Relaxed point defects in Rh3SnInSe2 (R-3m)

Each is one defect in a periodic cell, named by the atoms that it adds and removes. Nearby atoms may have rearranged, and its site needn't be the most stable one. Unless it was free, the lattice is the bulk crystal's, which may come from another functional.

One interstitial Se atom (In8Rh24Se17Sn8, charge +2), loosely relaxed in r2SCAN:
57
Lattice="11.3079 0 0 5.6539 -9.7929 0 5.6539 -3.2643 -9.4866" pbc="T T T"
Se 14.225 -11.413 -8.979
Se 19.901 -11.475 -8.882
Se 16.97 -6.584 -8.92
Se 11.371 -6.54 -8.907
Rh 12.823 -12.274 -7.273
Sn 16.931 -9.759 -7.257
Rh 8.558 -9.738 -7.27
Rh 15.601 -12.219 -7.172
Rh 18.42 -12.234 -7.186
Sn 11.361 -9.799 -7.154
Rh 14.137 -9.799 -7.179
Rh 9.926 -7.305 -7.173
Sn 8.545 -4.906 -7.239
Rh 11.373 -4.877 -7.196
Rh 16.961 -4.915 -7.202
Rh 10.017 -12.218 -7.106
Rh 12.739 -7.357 -7.113
Rh 15.554 -7.355 -7.106
Rh 7.08 -7.34 -7.138
Sn 14.184 -4.897 -7.13
Se 14.133 -8.213 -5.354
Se 8.541 -8.11 -5.391
Se 6.098 -3.427 -5.422
Se 11.343 -3.285 -5.389
In 19.055 -10.807 -4.999
In 14.23 -11.413 -4.775
In 5.686 -6.542 -4.754
In 11.323 -6.541 -4.776
Se 3.89 -2.61 -4.353
Se 8.567 -4.889 -4.165
Se 11.402 -9.731 -4.13
Se 16.818 -9.687 -4.119
Se 14.059 -5.144 -4.127
Rh 4.341 -1.04 -2.524
Rh 7.094 -10.579 -2.395
Sn 8.509 -8.183 -2.369
Rh 4.303 -5.684 -2.373
Rh 7.17 -5.749 -2.387
Rh 9.993 -5.75 -2.426
Rh 8.606 -3.299 -2.35
Sn 11.301 -3.283 -2.386
Rh 7.153 -0.855 -2.4
Rh 11.267 -8.255 -2.256
Sn 14.201 -8.229 -2.303
Rh 5.674 -8.139 -2.305
Rh 12.782 -5.936 -2.294
Rh 13.939 -3.416 -2.339
Rh 9.94 -0.833 -2.282
Sn 5.875 -3.354 -2.218
Se 2.848 -1.671 -0.683
Se 11.306 -6.567 -0.569
Se 5.717 -6.479 -0.596
Se 8.509 -1.666 -0.569
In 2.86 -4.916 -0.027
In 8.532 -4.91 -0.007
In 5.701 -0.051 -0.026
In 0.053 -0.009 -0.002

One interstitial Se atom (In8Rh24Se17Sn8, charge +4), loosely relaxed in r2SCAN:
57
Lattice="11.3079 0 0 5.6539 -9.7929 0 5.6539 -3.2643 -9.4866" pbc="T T T"
In 5.688 -3.288 -9.473
Se 14.196 -11.453 -8.956
Se 19.896 -11.512 -8.866
Se 11.35 -6.584 -8.901
Se 16.992 -6.624 -8.945
Rh 19.717 -9.8 -7.253
Sn 16.905 -9.748 -7.296
Rh 16.945 -4.916 -7.281
Rh 12.803 -12.26 -7.176
Rh 15.606 -12.219 -7.171
Rh 14.154 -9.79 -7.212
Rh 9.928 -7.426 -7.183
Sn 8.544 -4.93 -7.208
Rh 11.287 -4.933 -7.194
Rh 12.776 -2.575 -7.223
Sn 11.373 -9.809 -7.143
Rh 7.098 -7.304 -7.12
Rh 12.754 -7.338 -7.099
Rh 15.572 -7.346 -7.098
Sn 14.171 -4.938 -7.13
Rh 4.313 -2.417 -7.009
Se 8.526 -8.186 -5.391
Se 14.15 -8.234 -5.358
Se 6.066 -3.577 -5.418
Se 11.301 -3.339 -5.388
In 18.829 -10.956 -5.024
In 11.335 -6.526 -4.782
In 8.544 -1.64 -4.767
In 5.71 -6.62 -4.746
Se 4.048 -2.206 -4.403
Se 14.157 -5.045 -4.155
Se 8.537 -4.882 -4.164
Se 16.764 -9.664 -4.105
Se 11.467 -9.632 -4.108
Rh 9.972 -5.805 -2.453
Rh 2.969 -3.241 -2.514
Rh 9.925 -10.583 -2.445
Sn 8.497 -8.184 -2.396
Rh 7.166 -5.795 -2.392
Rh 4.32 -5.745 -2.394
Sn 11.329 -3.281 -2.385
Rh 7.092 -0.909 -2.382
Rh 12.701 -0.843 -2.395
Sn 14.209 -8.197 -2.291
Rh 12.792 -5.712 -2.324
Rh 8.603 -3.34 -2.314
Rh 9.876 -0.844 -2.311
Rh 5.677 -8.184 -2.235
Rh 11.468 -8.175 -2.226
Sn 5.876 -3.403 -2.213
Se 2.84 -1.645 -0.693
Se 5.716 -6.495 -0.577
Se 11.35 -6.471 -0.591
Se 8.484 -1.681 -0.569
In 2.907 -4.926 -0.042
In 8.525 -4.918 -0.005
In 5.701 -0.043 -0.018

One interstitial Se atom (In8Rh24Se17Sn8, charge +3, atomic moments summing to 0.9 μB), loosely relaxed in r2SCAN:
57
Lattice="11.3079 0 0 5.6539 -9.7929 0 5.6539 -3.2643 -9.4866" pbc="T T T"
Se 14.19 -11.44 -8.955
Se 17.007 -6.652 -8.967
Se 19.895 -11.517 -8.877
Se 11.355 -6.602 -8.892
Sn 16.921 -9.777 -7.287
Rh 16.961 -4.949 -7.32
Rh 15.605 -12.219 -7.177
Rh 14.137 -9.797 -7.197
Rh 19.726 -9.824 -7.227
Rh 9.937 -7.449 -7.167
Sn 8.536 -4.943 -7.214
Rh 11.27 -4.949 -7.188
Rh 12.768 -2.596 -7.235
Rh 7.151 -2.497 -7.186
Sn 11.369 -9.831 -7.144
Rh 15.589 -7.375 -7.111
Rh 7.11 -7.325 -7.127
Rh 12.768 -7.332 -7.091
Sn 14.184 -4.949 -7.13
Rh 4.316 -2.476 -7.032
Se 8.523 -8.206 -5.383
Se 14.163 -8.229 -5.357
Se 6 -3.596 -5.45
Se 11.287 -3.349 -5.397
In 18.841 -11.041 -5.005
In 17.016 -6.616 -4.76
In 11.345 -6.528 -4.769
In 8.517 -1.66 -4.768
Se 4.157 -2.057 -4.385
Se 14.173 -4.983 -4.158
Se 8.534 -4.905 -4.166
Se 16.779 -9.673 -4.113
Se 11.477 -9.628 -4.095
Rh 3.095 -3.203 -2.529
Sn 8.483 -8.157 -2.384
Rh 4.297 -5.778 -2.403
Rh 7.135 -5.78 -2.402
Rh 9.952 -5.795 -2.44
Sn 11.306 -3.273 -2.384
Rh 12.678 -0.876 -2.391
Rh 9.898 -10.442 -2.328
Sn 14.204 -8.178 -2.298
Rh 11.508 -8.118 -2.26
Rh 12.778 -5.628 -2.34
Rh 8.574 -3.334 -2.334
Rh 7.064 -0.895 -2.346
Rh 9.852 -0.828 -2.331
Rh 5.698 -8.194 -2.243
Sn 5.85 -3.39 -2.198
Se 2.817 -1.665 -0.676
Se 5.704 -6.505 -0.578
Se 11.364 -6.451 -0.595
Se 8.488 -1.691 -0.573
In 2.906 -4.941 -0.035
In 8.526 -4.929 -0.009
In 0.02 -0.03 0
In 5.693 -0.026 -0.016

One interstitial Se atom (In8Rh24Se17Sn8, charge +1, atomic moments summing to 0.9 μB), loosely relaxed in r2SCAN:
57
Lattice="11.3079 0 0 5.6539 -9.7929 0 5.6539 -3.2643 -9.4866" pbc="T T T"
Se 14.223 -11.414 -8.981
Se 19.893 -11.473 -8.893
Se 16.983 -6.579 -8.93
Se 11.368 -6.54 -8.904
Rh 12.825 -12.28 -7.268
Sn 16.932 -9.765 -7.263
Rh 8.573 -9.748 -7.261
Sn 8.542 -4.912 -7.253
Rh 15.602 -12.219 -7.173
Rh 18.417 -12.243 -7.194
Rh 14.131 -9.8 -7.184
Rh 9.923 -7.309 -7.171
Rh 11.372 -4.884 -7.187
Rh 16.973 -4.933 -7.194
Sn 11.358 -9.812 -7.15
Rh 12.739 -7.358 -7.114
Rh 15.554 -7.362 -7.126
Rh 18.387 -7.358 -7.143
Sn 14.189 -4.897 -7.129
Rh 4.365 -2.46 -7.128
Se 14.14 -8.211 -5.363
Se 8.542 -8.118 -5.387
Se 6.085 -3.435 -5.424
Se 11.339 -3.284 -5.39
In 19.046 -10.831 -5
In 14.215 -11.415 -4.773
In 5.692 -6.541 -4.757
In 11.341 -6.544 -4.766
Se 3.926 -2.551 -4.311
Se 8.561 -4.893 -4.163
Se 11.408 -9.729 -4.129
Se 16.819 -9.689 -4.122
Se 14.076 -5.115 -4.139
Rh 7.096 -10.573 -2.393
Sn 8.518 -8.186 -2.361
Rh 4.307 -5.68 -2.375
Rh 7.163 -5.749 -2.387
Rh 9.982 -5.741 -2.414
Rh 13.913 -3.439 -2.351
Sn 11.291 -3.287 -2.387
Rh 4.349 -0.942 -2.436
Rh 7.16 -0.84 -2.393
Rh 11.273 -8.237 -2.271
Sn 14.199 -8.222 -2.309
Rh 5.678 -8.138 -2.309
Rh 12.778 -5.943 -2.331
Rh 8.592 -3.303 -2.347
Rh 9.943 -0.833 -2.285
Sn 5.859 -3.332 -2.211
Se 2.825 -1.701 -0.673
Se 11.324 -6.562 -0.576
Se 5.714 -6.482 -0.595
Se 8.512 -1.668 -0.569
In 2.858 -4.922 -0.034
In 8.537 -4.913 -0.013
In 5.686 -0.052 -0.031
In 0.051 -0.011 -0.004

Rh in place of one In atom (In7Rh25Se16Sn8, charge +2, atomic moments summing to 1.9 μB), loosely relaxed in r2SCAN:
56
Lattice="11.3079 0 0 5.6539 -9.7929 0 5.6539 -3.2643 -9.4866" pbc="T T T"
In 8.486 -8.13 -9.485
In 11.301 -3.263 -9.485
Se 14.09 -11.463 -8.897
Se 19.847 -11.498 -8.898
Se 11.323 -6.532 -8.88
Se 16.98 -6.532 -8.907
Rh 16.748 -4.747 -7.36
Rh 15.588 -12.207 -7.157
Rh 14.126 -9.791 -7.175
Sn 16.975 -9.781 -7.174
Rh 19.739 -9.741 -7.197
Sn 11.336 -9.771 -7.077
Rh 9.911 -7.359 -7.1
Rh 15.595 -7.362 -7.117
Rh 12.739 -7.337 -7.092
Rh 7.08 -7.194 -7.078
Sn 8.522 -4.864 -7.14
Rh 11.296 -4.887 -7.125
Rh 12.802 -2.481 -7.085
Rh 9.946 -12.091 -6.955
Sn 14.072 -4.926 -7.034
Rh 7.117 -2.471 -7.025
Se 8.463 -8.174 -5.368
Se 14.165 -8.195 -5.356
Se 5.688 -3.372 -5.353
Se 11.305 -3.255 -5.354
In 14.119 -11.428 -4.786
In 16.96 -6.554 -4.726
In 11.298 -6.529 -4.746
In 2.83 -1.635 -4.703
Se 17.015 -9.722 -4.164
Se 11.32 -9.813 -4.125
Se 8.453 -4.87 -4.113
Se 14.164 -4.861 -4.126
Rh 9.943 -0.926 -2.553
Rh 7.106 -10.602 -2.453
Rh 12.802 -10.605 -2.388
Rh 11.343 -8.182 -2.36
Sn 14.085 -8.13 -2.437
Rh 7.045 -5.79 -2.391
Rh 9.879 -5.758 -2.397
Rh 12.711 -5.696 -2.397
Sn 11.331 -3.284 -2.413
Sn 8.508 -8.184 -2.347
Rh 4.246 -5.712 -2.344
Rh 2.83 -3.261 -2.315
Sn 5.672 -3.28 -2.307
Rh 8.535 -3.297 -2.286
Rh 4.268 -0.83 -2.331
Rh 16.781 -8.278 -2.201
Se 5.659 -6.551 -0.583
Se 11.31 -6.53 -0.61
Se 2.783 -1.59 -0.587
Se 8.551 -1.561 -0.567
Rh 16.052 -9.796 -0.04
In 8.49 -4.924 0.001

Rh in place of one In atom (In7Rh25Se16Sn8, charge +4), relaxed in r2SCAN:
56
Lattice="11.3079 0 0 5.6539 -9.7929 0 5.6539 -3.2643 -9.4866" pbc="T T T"
In 8.484 -8.114 -9.484
Se 14.106 -11.457 -8.903
Se 19.841 -11.499 -8.901
Se 16.974 -6.554 -8.928
Se 11.33 -6.521 -8.88
Rh 16.76 -4.741 -7.43
Rh 15.584 -12.21 -7.154
Rh 14.112 -9.787 -7.184
Sn 16.978 -9.79 -7.169
Rh 8.48 -9.732 -7.198
Sn 11.323 -9.757 -7.064
Rh 15.594 -7.362 -7.12
Rh 9.904 -7.314 -7.087
Rh 12.732 -7.322 -7.075
Rh 7.071 -7.188 -7.087
Sn 8.539 -4.858 -7.137
Rh 11.311 -4.875 -7.13
Rh 12.814 -2.489 -7.08
Rh 9.952 -12.112 -6.979
Sn 14.08 -4.924 -7.012
Rh 7.108 -2.447 -7.033
Se 8.453 -8.163 -5.382
Se 14.164 -8.2 -5.359
Se 5.694 -3.402 -5.383
Se 11.301 -3.254 -5.356
In 14.123 -11.424 -4.785
In 11.306 -6.526 -4.743
In 16.956 -6.537 -4.736
In 2.83 -1.637 -4.703
Se 11.306 -9.806 -4.129
Se 17.013 -9.677 -4.124
Se 8.445 -4.886 -4.11
Se 14.174 -4.856 -4.124
Sn 14.084 -8.142 -2.469
Rh 9.933 -0.916 -2.532
Rh 12.79 -10.595 -2.395
Rh 11.34 -8.182 -2.357
Rh 7.053 -5.841 -2.392
Rh 9.891 -5.761 -2.406
Rh 4.269 -5.713 -2.35
Rh 12.725 -5.712 -2.408
Sn 11.316 -3.299 -2.423
Rh 12.739 -0.85 -2.447
Sn 8.534 -8.188 -2.349
Rh 2.837 -3.27 -2.303
Sn 5.672 -3.267 -2.313
Rh 8.518 -3.315 -2.29
Rh 4.251 -0.816 -2.339
Rh 16.784 -8.305 -2.094
Se 5.664 -6.522 -0.558
Se 11.319 -6.532 -0.611
Se 2.795 -1.599 -0.584
Se 8.53 -1.568 -0.578
Rh 15.994 -9.796 -0.017
In 8.487 -4.935 0
In 5.655 0 0

Rh in place of one In atom (In7Rh25Se16Sn8, charge -2), relaxed in r2SCAN:
56
Lattice="11.3079 0 0 5.6539 -9.7929 0 5.6539 -3.2643 -9.4866" pbc="T T T"
In 14.153 -8.178 -9.46
In 11.302 -3.288 -9.473
Se 14.042 -11.508 -8.888
Se 11.338 -6.542 -8.886
Se 16.977 -6.418 -8.87
Se 19.674 -11.315 -8.807
Rh 14.131 -9.805 -7.184
Sn 16.96 -9.802 -7.171
Rh 18.391 -7.38 -7.178
Sn 8.455 -4.888 -7.177
Sn 11.306 -9.825 -7.105
Rh 9.905 -7.36 -7.144
Rh 12.727 -7.342 -7.098
Rh 15.56 -7.34 -7.146
Rh 11.268 -4.913 -7.112
Sn 14.136 -4.895 -7.1
Rh 9.881 -2.468 -7.142
Rh 12.717 -2.474 -7.057
Rh 8.535 -9.81 -6.975
Rh 5.709 -4.936 -6.959
Rh 4.243 -2.498 -7.037
Rh 7.066 -2.436 -6.994
Se 14.157 -8.204 -5.374
Se 8.5 -8.055 -5.308
Se 11.251 -3.308 -5.323
Se 5.656 -3.273 -5.249
In 14.096 -11.438 -4.787
In 5.663 -6.509 -4.766
In 11.316 -6.541 -4.739
In 2.876 -1.661 -4.742
Se 17.035 -9.836 -4.29
Se 11.338 -9.835 -4.107
Se 14.173 -4.897 -4.112
Se 8.423 -4.845 -4.002
Rh 15.587 -10.693 -2.656
Rh 17.07 -8.172 -2.643
Rh 18.411 -10.654 -2.542
Sn 8.503 -8.196 -2.38
Rh 11.335 -8.183 -2.359
Sn 14.172 -8.194 -2.423
Rh 9.888 -5.75 -2.357
Rh 12.722 -5.725 -2.385
Sn 11.352 -3.281 -2.385
Rh 7.049 -5.771 -2.256
Rh 15.552 -5.787 -2.342
Rh 2.862 -3.281 -2.325
Sn 5.685 -3.294 -2.28
Rh 4.255 -0.827 -2.33
Rh 7.125 -0.834 -2.342
Rh 8.584 -3.244 -2.208
Se 11.326 -6.543 -0.6
Se 2.724 -1.574 -0.614
Se 5.544 -6.788 -0.54
Se 8.657 -1.382 -0.521
Rh 15.815 -9.155 -0.416
In 2.843 -4.865 -0.001

Rh in place of one In atom (In7Rh25Se16Sn8, charge +1, atomic moments summing to 2.9 μB), loosely relaxed in r2SCAN:
56
Lattice="11.3079 0 0 5.6539 -9.7929 0 5.6539 -3.2643 -9.4866" pbc="T T T"
In 14.132 -8.187 -9.485
In 8.492 -8.14 -9.484
In 11.302 -3.266 -9.482
Se 14.079 -11.464 -8.892
Se 19.868 -11.497 -8.885
Se 16.982 -6.552 -8.906
Se 11.316 -6.546 -8.88
Rh 16.77 -4.749 -7.369
Rh 15.574 -12.217 -7.151
Rh 14.121 -9.788 -7.169
Sn 16.972 -9.788 -7.169
Rh 19.741 -9.748 -7.191
Sn 11.323 -9.782 -7.088
Rh 9.913 -7.357 -7.088
Rh 15.59 -7.353 -7.109
Rh 12.738 -7.334 -7.093
Rh 7.086 -7.198 -7.072
Sn 8.521 -4.864 -7.133
Rh 11.304 -4.891 -7.136
Sn 14.083 -4.918 -7.055
Rh 12.792 -2.481 -7.091
Rh 7.097 -2.467 -7.024
Rh 9.936 -12.116 -6.944
Se 8.464 -8.181 -5.36
Se 14.16 -8.191 -5.354
Se 11.303 -3.264 -5.36
Se 5.685 -3.383 -5.345
In 14.119 -11.427 -4.777
In 16.969 -6.566 -4.725
In 11.3 -6.527 -4.742
In 2.831 -1.638 -4.697
Se 17.005 -9.744 -4.192
Se 11.314 -9.807 -4.119
Se 8.46 -4.857 -4.112
Se 14.159 -4.858 -4.127
Rh 9.918 -0.888 -2.549
Rh 12.777 -10.605 -2.371
Rh 18.391 -10.595 -2.446
Sn 14.111 -8.139 -2.427
Rh 7.06 -5.797 -2.396
Rh 9.888 -5.753 -2.401
Rh 4.244 -5.714 -2.352
Rh 12.716 -5.708 -2.397
Sn 11.317 -3.279 -2.413
Sn 8.491 -8.178 -2.346
Rh 11.344 -8.18 -2.348
Rh 16.828 -8.239 -2.301
Rh 2.817 -3.262 -2.309
Sn 5.665 -3.28 -2.297
Rh 8.516 -3.289 -2.274
Rh 4.25 -0.818 -2.33
Se 5.655 -6.574 -0.59
Se 11.31 -6.522 -0.606
Se 2.768 -1.584 -0.584
Se 8.571 -1.546 -0.571
Rh 16.155 -9.772 -0.039

Rh in place of one In atom (In7Rh25Se16Sn8, charge -1, atomic moments summing to 1 μB), relaxed in r2SCAN:
56
Lattice="11.3079 0 0 5.6539 -9.7929 0 5.6539 -3.2643 -9.4866" pbc="T T T"
In 14.156 -8.177 -9.46
In 11.287 -3.291 -9.476
Se 14.047 -11.493 -8.888
Se 11.338 -6.548 -8.883
Se 16.976 -6.422 -8.874
Se 19.694 -11.34 -8.797
Rh 14.131 -9.803 -7.174
Sn 16.957 -9.803 -7.175
Rh 18.391 -7.379 -7.177
Sn 8.45 -4.884 -7.185
Sn 11.319 -9.819 -7.097
Rh 9.901 -7.351 -7.13
Rh 12.726 -7.335 -7.088
Rh 15.563 -7.339 -7.145
Rh 11.247 -4.916 -7.11
Sn 14.138 -4.904 -7.089
Rh 9.882 -2.465 -7.146
Rh 12.717 -2.496 -7.056
Rh 8.549 -9.801 -6.985
Rh 5.711 -4.939 -6.967
Rh 15.539 -2.49 -7.045
Rh 7.074 -2.439 -7
Se 14.163 -8.197 -5.369
Se 8.49 -8.066 -5.321
Se 5.654 -3.27 -5.266
Se 11.245 -3.308 -5.335
In 14.087 -11.436 -4.785
In 5.656 -6.502 -4.766
In 11.322 -6.543 -4.735
In 2.868 -1.657 -4.728
Se 17.032 -9.836 -4.288
Se 11.337 -9.841 -4.107
Se 14.175 -4.891 -4.11
Se 8.428 -4.843 -4.009
Rh 15.584 -10.688 -2.652
Rh 17.06 -8.169 -2.639
Rh 18.402 -10.652 -2.53
Sn 8.506 -8.194 -2.374
Rh 11.332 -8.183 -2.367
Sn 14.16 -8.186 -2.441
Rh 9.896 -5.746 -2.361
Rh 12.73 -5.73 -2.381
Sn 11.351 -3.285 -2.375
Rh 7.054 -5.772 -2.262
Rh 15.557 -5.787 -2.343
Rh 2.856 -3.28 -2.32
Sn 5.682 -3.291 -2.277
Rh 4.256 -0.83 -2.327
Rh 7.13 -0.823 -2.341
Rh 8.581 -3.24 -2.219
Se 11.327 -6.549 -0.601
Se 2.724 -1.574 -0.611
Se 5.556 -6.784 -0.542
Se 8.652 -1.395 -0.521
Rh 15.842 -9.176 -0.413
In 2.842 -4.859 0

Rh in place of one In atom (In7Rh25Se16Sn8, charge -3, atomic moments summing to 0.9 μB), relaxed in r2SCAN:
56
Lattice="11.3079 0 0 5.6539 -9.7929 0 5.6539 -3.2643 -9.4866" pbc="T T T"
In 14.143 -8.174 -9.467
In 8.498 -8.137 -9.483
In 11.304 -3.288 -9.472
Se 14.045 -11.513 -8.882
Se 11.335 -6.541 -8.892
Se 16.98 -6.412 -8.868
Se 19.686 -11.331 -8.81
Rh 14.129 -9.804 -7.181
Sn 16.965 -9.798 -7.161
Rh 18.393 -7.371 -7.171
Rh 15.555 -7.345 -7.152
Sn 11.302 -9.831 -7.116
Rh 9.91 -7.364 -7.143
Rh 12.728 -7.342 -7.106
Sn 8.457 -4.89 -7.131
Rh 11.279 -4.915 -7.115
Sn 14.152 -4.892 -7.113
Rh 9.891 -2.465 -7.139
Rh 12.721 -2.48 -7.06
Rh 8.527 -9.809 -6.986
Rh 4.236 -2.479 -7.014
Rh 7.068 -2.438 -6.983
Rh 5.687 -4.932 -6.95
Se 14.152 -8.201 -5.375
Se 8.503 -8.061 -5.31
Se 11.258 -3.312 -5.323
Se 5.653 -3.268 -5.238
In 5.675 -6.51 -4.76
In 8.455 -1.664 -4.776
In 11.32 -6.542 -4.738
In 2.868 -1.656 -4.736
Se 17.026 -9.83 -4.302
Se 11.337 -9.831 -4.108
Se 8.441 -4.868 -4.062
Se 14.175 -4.901 -4.111
Rh 15.58 -10.684 -2.652
Rh 17.065 -8.164 -2.641
Rh 18.401 -10.648 -2.537
Sn 8.494 -8.186 -2.377
Rh 11.33 -8.177 -2.361
Sn 14.181 -8.199 -2.399
Rh 9.89 -5.737 -2.359
Rh 12.723 -5.722 -2.38
Sn 11.335 -3.275 -2.384
Rh 15.556 -5.778 -2.329
Rh 7.059 -5.742 -2.264
Rh 2.858 -3.279 -2.327
Sn 5.682 -3.291 -2.286
Rh 4.248 -0.821 -2.328
Rh 7.113 -0.83 -2.332
Rh 8.541 -3.258 -2.237
Se 5.581 -6.789 -0.56
Se 11.322 -6.538 -0.601
Se 2.717 -1.574 -0.612
Se 8.667 -1.437 -0.551
Rh 15.828 -9.164 -0.4

Rh in place of one Sn atom (In8Rh25Se16Sn7, charge -1, atomic moments summing to 2 μB), loosely relaxed in r2SCAN:
56
Lattice="11.3079 0 0 5.6539 -9.7929 0 5.6539 -3.2643 -9.4866" pbc="T T T"
Se 11.308 -6.544 -9.031
Se 14.149 -11.435 -8.874
Se 19.78 -11.437 -8.876
Se 16.964 -6.484 -8.899
Rh 18.373 -7.362 -7.156
Rh 9.904 -7.35 -7.19
Rh 12.711 -7.335 -7.186
Rh 11.288 -4.905 -7.221
Rh 12.713 -12.23 -7.094
Rh 8.493 -9.803 -7.108
Sn 11.309 -9.797 -7.124
Rh 14.134 -9.784 -7.122
Sn 16.962 -9.795 -7.114
Rh 15.545 -7.332 -7.147
Rh 5.683 -4.887 -7.082
Sn 8.481 -4.895 -7.125
Sn 14.136 -4.894 -7.128
Rh 4.248 -2.463 -7.106
Rh 12.721 -2.456 -7.092
Rh 9.897 -2.441 -7.081
Se 8.497 -8.131 -5.372
Se 14.115 -8.126 -5.373
Se 11.31 -3.347 -5.353
Se 5.652 -3.257 -5.281
In 11.307 -6.549 -4.774
In 8.489 -11.424 -4.744
In 5.654 -6.516 -4.735
In 8.474 -1.647 -4.738
Se 11.319 -9.835 -4.15
Se 16.953 -9.798 -4.169
Se 8.431 -4.882 -4.129
Se 14.193 -4.86 -4.131
Rh 9.889 -10.605 -2.381
Rh 12.738 -10.602 -2.372
Rh 18.374 -10.617 -2.399
Sn 8.492 -8.156 -2.393
Rh 11.313 -8.16 -2.412
Sn 14.127 -8.156 -2.398
Rh 16.938 -8.165 -2.393
Rh 9.9 -5.691 -2.377
Rh 12.728 -5.682 -2.387
Sn 11.309 -3.275 -2.377
Rh 9.901 -0.859 -2.399
Rh 4.238 -5.714 -2.339
Rh 7.068 -5.729 -2.337
Rh 2.883 -3.251 -2.338
Rh 8.412 -3.269 -2.342
Rh 5.651 -3.276 -2.103
Se 5.646 -6.556 -0.595
Se 11.322 -6.543 -0.615
Se 2.833 -1.604 -0.604
Se 8.475 -1.626 -0.605
In 5.653 -9.782 -0.008
In 11.312 -9.782 -0.031
In 8.492 -4.904 -0.011
In 14.125 -4.897 -0.015

Rh in place of one Sn atom (In8Rh25Se16Sn7, charge -3, atomic moments summing to 2 μB), relaxed in r2SCAN:
56
Lattice="11.3079 0 0 5.6539 -9.7929 0 5.6539 -3.2643 -9.4866" pbc="T T T"
In 11.297 -13.038 -9.475
Se 14.118 -11.454 -8.889
Se 19.799 -11.452 -8.888
Se 11.306 -6.523 -8.947
Se 16.956 -6.463 -8.893
Rh 8.496 -9.803 -7.129
Sn 11.301 -9.796 -7.13
Rh 14.137 -9.797 -7.137
Sn 16.957 -9.793 -7.135
Rh 12.706 -7.355 -7.14
Rh 18.363 -7.357 -7.15
Rh 9.889 -7.34 -7.142
Rh 15.537 -7.328 -7.142
Sn 8.473 -4.902 -7.116
Rh 11.306 -4.919 -7.123
Sn 14.131 -4.901 -7.114
Rh 9.883 -2.465 -7.11
Rh 12.712 -2.452 -7.114
Rh 15.541 -2.475 -7.071
Rh 7.05 -2.447 -7.067
Rh 5.671 -4.892 -7.028
Se 8.46 -8.167 -5.365
Se 14.14 -8.168 -5.365
Se 11.303 -3.284 -5.346
Se 5.648 -3.252 -5.238
In 5.646 -6.507 -4.703
In 11.314 -6.539 -4.736
In 14.129 -1.651 -4.719
In 8.475 -1.646 -4.723
Se 11.303 -9.785 -4.145
Se 16.944 -9.77 -4.141
Se 8.491 -4.92 -4.138
Se 14.13 -4.903 -4.142
Rh 5.66 -3.277 -2.802
Rh 9.86 -10.564 -2.398
Rh 12.745 -10.567 -2.404
Sn 8.475 -8.169 -2.36
Rh 11.299 -8.164 -2.374
Sn 14.137 -8.164 -2.358
Rh 7.113 -5.77 -2.384
Rh 9.92 -5.708 -2.356
Rh 12.721 -5.729 -2.371
Rh 15.517 -5.745 -2.395
Rh 8.499 -3.272 -2.413
Sn 11.305 -3.263 -2.377
Rh 14.096 -3.27 -2.397
Rh 9.892 -0.823 -2.359
Rh 12.702 -0.817 -2.37
Rh 16.944 -8.165 -2.333
Se 5.648 -6.475 -0.616
Se 11.322 -6.541 -0.586
Se 2.854 -1.653 -0.628
Se 8.429 -1.666 -0.627
In 2.834 -4.882 -0.037
In 8.471 -4.882 -0.038
In 5.653 -0.028 -0.042

Rh in place of one Sn atom (In8Rh25Se16Sn7, charge -2, atomic moments summing to 3 μB), loosely relaxed in r2SCAN:
56
Lattice="11.3079 0 0 5.6539 -9.7929 0 5.6539 -3.2643 -9.4866" pbc="T T T"
In 11.297 -13.039 -9.473
Se 11.305 -6.527 -8.954
Se 14.115 -11.461 -8.879
Se 19.801 -11.456 -8.878
Se 16.956 -6.462 -8.897
Rh 18.363 -7.361 -7.16
Rh 15.538 -7.335 -7.155
Rh 8.494 -9.801 -7.126
Sn 11.302 -9.794 -7.125
Rh 14.137 -9.795 -7.137
Sn 16.956 -9.795 -7.133
Rh 12.705 -7.354 -7.144
Rh 9.89 -7.34 -7.145
Sn 8.475 -4.902 -7.117
Rh 11.308 -4.913 -7.14
Sn 14.129 -4.902 -7.116
Rh 4.235 -2.471 -7.06
Rh 9.884 -2.459 -7.096
Rh 7.047 -2.445 -7.059
Rh 12.711 -2.445 -7.101
Rh 5.669 -4.894 -7.036
Se 8.461 -8.157 -5.367
Se 14.14 -8.161 -5.368
Se 11.304 -3.297 -5.343
Se 5.647 -3.263 -5.231
In 5.649 -6.523 -4.722
In 11.311 -6.547 -4.744
In 8.48 -1.637 -4.731
In 14.123 -1.632 -4.732
Se 11.306 -9.782 -4.162
Se 16.944 -9.773 -4.144
Se 8.484 -4.917 -4.142
Se 14.137 -4.906 -4.145
Rh 5.655 -3.261 -2.728
Rh 9.888 -10.6 -2.413
Rh 12.721 -10.591 -2.411
Sn 8.472 -8.167 -2.366
Rh 11.295 -8.162 -2.381
Sn 14.139 -8.164 -2.363
Rh 7.085 -5.734 -2.381
Rh 9.911 -5.701 -2.353
Rh 12.725 -5.716 -2.364
Rh 15.541 -5.721 -2.393
Rh 8.471 -3.271 -2.409
Sn 11.306 -3.262 -2.379
Rh 14.128 -3.27 -2.4
Rh 9.887 -0.832 -2.367
Rh 12.712 -0.824 -2.381
Rh 5.643 -8.165 -2.338
Se 5.647 -6.482 -0.609
Se 11.319 -6.544 -0.588
Se 2.864 -1.651 -0.631
Se 8.423 -1.662 -0.628
In 2.836 -4.89 -0.03
In 8.47 -4.897 -0.028
In 5.65 -0.024 -0.029
